Relaxed structures: Fm-3m Cu(100) on Fm-3m MgSe(100)

9 cells of Cu(100) on 4 of MgSe(100), with [01-1] along [011]; the film is strained by +1.8% and +1.8% in the plane and −2.7% along its normal. The learned potential PET-MAD placed the film on the substrate, for up to three pairs of terminations. DFT then relaxed up to 6 Å on each side of the interface, with the rest of the substrate held and the rest of the film rigid, and the same atoms of each slab alone.

The strained slab of Fm-3m Cu(100) alone (Cu63), relaxed in r2SCAN+rVV10:
63
Lattice="7.7089 0 0 0 7.7089 0 0 0 24" pbc="T T F"
Cu 1.951 0.638 6.815
Cu 4.52 0.638 6.815
Cu 7.09 0.638 6.815
Cu 1.951 3.207 6.815
Cu 4.521 3.207 6.815
Cu 7.09 3.207 6.815
Cu 1.951 5.777 6.815
Cu 4.52 5.777 6.815
Cu 7.09 5.777 6.815
Cu 0.666 1.923 8.5
Cu 3.235 1.923 8.5
Cu 5.805 1.923 8.501
Cu 0.666 4.492 8.5
Cu 3.235 4.492 8.5
Cu 5.805 4.492 8.5
Cu 0.666 7.062 8.5
Cu 3.235 7.062 8.5
Cu 5.805 7.062 8.5
Cu 1.951 0.638 10.245
Cu 4.52 0.638 10.245
Cu 7.09 0.638 10.245
Cu 1.951 3.207 10.245
Cu 4.52 3.207 10.245
Cu 7.09 3.208 10.245
Cu 1.951 5.777 10.245
Cu 4.52 5.777 10.245
Cu 7.09 5.777 10.245
Cu 0.666 1.923 12.001
Cu 3.235 1.923 12.001
Cu 5.805 1.923 12.001
Cu 0.666 4.492 12.001
Cu 3.235 4.492 12.001
Cu 5.805 4.492 12.001
Cu 0.666 7.062 12.001
Cu 3.235 7.062 12.001
Cu 5.805 7.062 12.001
Cu 1.951 0.638 13.706
Cu 4.52 0.638 13.706
Cu 7.09 0.638 13.706
Cu 1.951 3.208 13.706
Cu 4.52 3.208 13.706
Cu 7.09 3.208 13.706
Cu 1.951 5.777 13.706
Cu 4.52 5.777 13.706
Cu 7.09 5.777 13.706
Cu 0.665 1.921 15.442
Cu 3.235 1.921 15.442
Cu 5.804 1.921 15.442
Cu 0.665 4.491 15.442
Cu 3.235 4.491 15.442
Cu 5.804 4.491 15.442
Cu 0.665 7.06 15.442
Cu 3.235 7.06 15.442
Cu 5.804 7.06 15.442
Cu 1.95 0.636 17.114
Cu 4.52 0.636 17.114
Cu 7.09 0.636 17.114
Cu 1.95 3.206 17.114
Cu 4.52 3.206 17.114
Cu 7.09 3.206 17.114
Cu 1.95 5.776 17.114
Cu 4.52 5.776 17.114
Cu 7.09 5.776 17.114
